Relaxed structures: Fm-3m MgO(100) on Imma BaPbO3(121)

6 cells of MgO(100) on 1 of BaPbO3(121), with [011] along [1-11]; the film is strained by +2.1% and −3.4% in the plane and +0.5% along its normal. The learned potential PET-MAD placed the film on the substrate, for up to three pairs of terminations. DFT then relaxed up to 6 Å on each side of the interface, with the rest of the substrate held and the rest of the film rigid, and the same atoms of each slab alone.

The interface (16 Ba, 54 Mg, 102 O and 16 Pb atoms), relaxed in r2SCAN+rVV10:
188
Lattice="6.0424 0 0 -0.0824 8.5829 0 0 0 56" pbc="T T F"
O 4.988 4.106 6.738
O 1.25 8.463 6.764
Ba 0.107 1.928 7.818
Ba 0.142 6.202 7.771
O 2.891 6.211 7.849
Pb 3.318 4.101 7.913
Pb 2.936 8.374 7.914
O 3.38 1.92 8.072
O 1.443 4.022 8.968
O 4.807 8.169 8.983
O 4.428 4.341 9.724
O 1.855 8.425 9.759
O 5.972 1.967 10.609
Ba 3.18 1.961 10.892
Pb 0.141 4.105 10.875
Ba 3.106 6.284 10.917
Pb 0.057 8.414 10.872
O 0.306 6.261 11.015
O 1.823 3.846 12.195
O 4.379 8.423 12.175
O 1.453 0.129 12.597
O 4.858 4.135 12.617
O 2.875 6.291 13.686
Ba 0.1 2.021 13.92
Pb 3.115 4.148 13.906
Ba 0.087 6.274 13.893
Pb 3.074 8.439 13.906
O 3.354 2.004 14.127
O 1.372 4.16 15.196
O 4.776 8.166 15.216
O 4.406 4.449 15.618
O 1.768 8.456 15.638
O 5.911 2.029 16.706
Ba 3.122 2.011 16.914
Pb 0.067 4.176 16.927
Ba 3.054 6.341 16.941
Pb 0.025 8.468 16.927
O 0.265 6.324 17.148
O 1.769 3.903 18.237
O 4.325 8.48 18.217
O 1.399 0.187 18.639
O 4.804 4.193 18.658
O 2.821 6.349 19.727
Pb 3.061 4.205 19.948
Ba 0.033 6.332 19.935
Pb 3.02 8.497 19.948
Ba 0.046 2.079 19.962
O 3.3 2.062 20.169
O 1.318 4.217 21.238
O 4.722 8.224 21.258
O 4.352 4.507 21.66
O 1.714 8.513 21.68
O 5.857 2.086 22.748
Ba 3.068 2.069 22.956
Pb 0.013 4.234 22.969
Ba 3 6.399 22.983
Pb -0.029 8.525 22.969
O 0.211 6.382 23.19
O 1.715 3.961 24.279
O 4.271 8.538 24.259
O 1.345 0.244 24.681
O 4.75 4.25 24.7
O 2.789 6.409 25.819
Ba -0.018 6.397 25.943
Ba -0.011 2.138 25.966
Pb 3.013 4.265 26
Pb 2.954 8.561 26
O 3.225 2.125 26.233
O 1.235 4.3 27.162
O 4.685 8.301 27.185
O 4.267 4.501 27.906
O 1.672 8.576 27.884
O 5.868 2.145 28.707
Ba 3.027 2.149 29.034
Pb 0.078 4.289 28.965
Pb 5.839 8.573 28.959
O 0.158 6.456 29.144
Ba 2.926 6.472 29.149
O 4.259 0.069 30.153
O 1.708 4.123 30.178
Mg 4.474 0.58 32.144
O 2.95 2.052 32.228
Mg 1.431 3.524 32.154
O 5.974 2.052 32.308
Mg 1.444 0.622 32.433
Mg 4.455 3.478 32.438
O 2.978 4.946 32.389
O 5.907 4.92 32.373
Mg 1.368 6.322 32.429
O 2.841 7.733 32.357
O 5.943 7.764 32.388
Mg 4.442 6.359 32.455
Mg 2.949 2.05 34.447
Mg 5.97 2.049 34.436
O 1.457 0.628 34.482
O 4.463 0.624 34.462
O 1.43 3.475 34.464
O 4.442 3.471 34.485
Mg 2.911 4.903 34.482
Mg 5.954 4.895 34.486
O 1.392 6.338 34.502
O 4.42 6.345 34.508
Mg 2.899 7.779 34.476
Mg 5.903 7.789 34.485
Mg 1.451 0.625 36.587
Mg 4.47 0.625 36.578
O 2.947 2.05 36.586
O 5.969 2.049 36.582
Mg 1.424 3.474 36.579
Mg 4.444 3.475 36.587
O 2.921 4.908 36.59
O 5.941 4.907 36.59
Mg 1.395 6.342 36.59
Mg 4.416 6.341 36.591
O 2.891 7.774 36.59
O 5.914 7.776 36.59
O 1.451 0.619 38.694
O 4.472 0.619 38.694
Mg 2.947 2.05 38.694
Mg 5.969 2.05 38.694
O 1.423 3.48 38.694
O 4.444 3.48 38.694
Mg 2.92 4.911 38.694
Mg 5.941 4.911 38.694
O 1.396 6.341 38.694
O 4.417 6.341 38.694
Mg 2.893 7.772 38.694
Mg 5.914 7.772 38.694
Mg 1.451 0.619 40.797
Mg 4.472 0.619 40.797
O 2.947 2.05 40.797
O 5.969 2.05 40.797
Mg 1.423 3.48 40.797
Mg 4.444 3.48 40.797
O 2.92 4.911 40.797
O 5.941 4.911 40.797
Mg 1.396 6.341 40.797
Mg 4.417 6.341 40.797
O 2.893 7.772 40.797
O 5.914 7.772 40.797
O 1.451 0.619 42.899
O 4.472 0.619 42.899
Mg 2.947 2.05 42.899
Mg 5.969 2.05 42.899
O 1.423 3.48 42.899
O 4.444 3.48 42.899
Mg 2.92 4.911 42.899
Mg 5.941 4.911 42.899
O 1.396 6.341 42.899
O 4.417 6.341 42.899
Mg 2.893 7.772 42.899
Mg 5.914 7.772 42.899
Mg 1.448 0.619 45.004
Mg 4.47 0.619 45.004
O 2.946 2.05 44.986
O 5.967 2.05 44.986
Mg 1.421 3.48 45.004
Mg 4.442 3.48 45.004
O 2.918 4.91 44.986
O 5.94 4.91 44.986
Mg 1.393 6.341 45.004
Mg 4.415 6.341 45.004
O 2.891 7.771 44.986
O 5.912 7.771 44.986
O 1.448 0.619 47.084
O 4.469 0.619 47.084
Mg 2.945 2.05 47.102
Mg 5.966 2.05 47.102
O 1.421 3.48 47.084
O 4.442 3.48 47.084
Mg 2.917 4.91 47.102
Mg 5.939 4.91 47.102
O 1.393 6.341 47.084
O 4.414 6.341 47.084
Mg 2.89 7.771 47.102
Mg 5.911 7.771 47.102
Mg 1.448 0.619 49.195
Mg 4.469 0.619 49.195
O 2.946 2.05 49.209
O 5.967 2.05 49.209
Mg 1.42 3.48 49.195
Mg 4.442 3.48 49.195
O 2.918 4.911 49.209
O 5.939 4.911 49.209
Mg 1.393 6.341 49.195
Mg 4.414 6.341 49.195
O 2.891 7.772 49.209
O 5.912 7.772 49.209

The strained slab of Fm-3m MgO(100) alone (54 Mg and 54 O atoms), relaxed in r2SCAN+rVV10:
108
Lattice="6.0424 0 0 -0.0824 8.5829 0 0 0 30.24" pbc="T T F"
Mg 1.442 0.62 6.715
Mg 4.463 0.62 6.715
O 2.939 2.05 6.675
O 5.96 2.05 6.675
Mg 1.415 3.481 6.715
Mg 4.436 3.481 6.715
O 2.911 4.912 6.675
O 5.933 4.912 6.675
Mg 1.387 6.342 6.715
Mg 4.408 6.342 6.715
O 2.884 7.772 6.675
O 5.905 7.772 6.675
O 1.442 0.62 8.808
O 4.463 0.62 8.808
Mg 2.939 2.05 8.801
Mg 5.96 2.05 8.801
O 1.415 3.481 8.808
O 4.436 3.481 8.808
Mg 2.911 4.912 8.801
Mg 5.933 4.912 8.801
O 1.387 6.342 8.808
O 4.408 6.342 8.808
Mg 2.884 7.772 8.801
Mg 5.905 7.772 8.801
Mg 1.442 0.62 10.912
Mg 4.463 0.62 10.912
O 2.939 2.05 10.911
O 5.96 2.05 10.911
Mg 1.415 3.481 10.912
Mg 4.436 3.481 10.912
O 2.911 4.912 10.911
O 5.933 4.912 10.911
Mg 1.387 6.342 10.912
Mg 4.408 6.342 10.912
O 2.884 7.772 10.911
O 5.905 7.772 10.911
O 1.442 0.62 13.018
O 4.463 0.62 13.018
Mg 2.939 2.05 13.018
Mg 5.96 2.05 13.018
O 1.415 3.481 13.018
O 4.436 3.481 13.018
Mg 2.912 4.911 13.018
Mg 5.933 4.911 13.018
O 1.387 6.342 13.018
O 4.409 6.342 13.018
Mg 2.884 7.772 13.018
Mg 5.905 7.772 13.018
Mg 1.442 0.62 15.12
Mg 4.463 0.62 15.12
O 2.939 2.05 15.12
O 5.96 2.05 15.12
Mg 1.415 3.481 15.12
Mg 4.436 3.481 15.12
O 2.912 4.911 15.12
O 5.933 4.911 15.12
Mg 1.387 6.342 15.12
Mg 4.409 6.342 15.12
O 2.884 7.772 15.12
O 5.905 7.772 15.12
O 1.442 0.62 17.223
O 4.463 0.62 17.223
Mg 2.939 2.05 17.223
Mg 5.96 2.05 17.223
O 1.415 3.481 17.223
O 4.436 3.481 17.223
Mg 2.912 4.911 17.223
Mg 5.933 4.911 17.223
O 1.387 6.342 17.223
O 4.409 6.342 17.223
Mg 2.884 7.772 17.223
Mg 5.905 7.772 17.223
Mg 1.44 0.62 19.327
Mg 4.461 0.62 19.327
O 2.938 2.05 19.31
O 5.959 2.05 19.31
Mg 1.413 3.481 19.327
Mg 4.434 3.481 19.327
O 2.91 4.911 19.31
O 5.931 4.911 19.31
Mg 1.385 6.342 19.327
Mg 4.406 6.342 19.327
O 2.883 7.772 19.31
O 5.904 7.772 19.31
O 1.44 0.62 21.407
O 4.461 0.62 21.407
Mg 2.937 2.05 21.426
Mg 5.958 2.05 21.426
O 1.412 3.481 21.407
O 4.434 3.481 21.407
Mg 2.909 4.911 21.426
Mg 5.93 4.911 21.426
O 1.385 6.342 21.407
O 4.406 6.342 21.407
Mg 2.881 7.772 21.426
Mg 5.903 7.772 21.426
Mg 1.44 0.62 23.518
Mg 4.461 0.62 23.518
O 2.937 2.051 23.533
O 5.958 2.051 23.533
Mg 1.412 3.481 23.518
Mg 4.433 3.481 23.518
O 2.91 4.912 23.533
O 5.931 4.912 23.533
Mg 1.385 6.342 23.518
Mg 4.406 6.342 23.518
O 2.882 7.773 23.533
O 5.904 7.773 23.533
